Relaxed crystal structures

MnFe (Pmma), relaxed in r2SCAN:
{"group": "Pmma", "cell": {"a": 4.283, "b": 2.666, "c": 4.68}, "sites": [["Mn", "2e", 0.25, 0, 0.1474], ["Fe", "2f", 0.25, 0.5, 0.6319]]}

Mn17Fe12 (I-43m), relaxed in r2SCAN:
{"group": "I-43m", "cell": {"a": 9.133}, "sites": [["Mn", "2a", 0, 0, 0], ["Mn", "8c", 0.1786, 0.1786, 0.1786], ["Mn", "24g", 0.1416, 0.1416, 0.4571], ["Fe", "24g", 0.0914, 0.0914, 0.7238]]}

Mn5Fe2 (C2/c), relaxed in r2SCAN:
{"group": "C2/c", "cell": {"a": 11.567, "b": 4.813, "c": 6.697, "beta": 90.88}, "sites": [["Mn", "4e", 0, 0.1538, 0.25], ["Mn", "8f", 0.1365, 0.1423, 0.9617], ["Mn", "8f", 0.2176, 0.3596, 0.3258], ["Fe", "8f", 0.0666, 0.3702, 0.6091]]}

Mn3Fe2 (R-3m), relaxed in r2SCAN:
{"group": "R-3m", "cell": {"a": 2.695, "c": 32.23}, "sites": [["Mn", "3a", 0, 0, 0], ["Mn", "6c", 0, 0, 0.1997], ["Fe", "6c", 0, 0, 0.401]]}
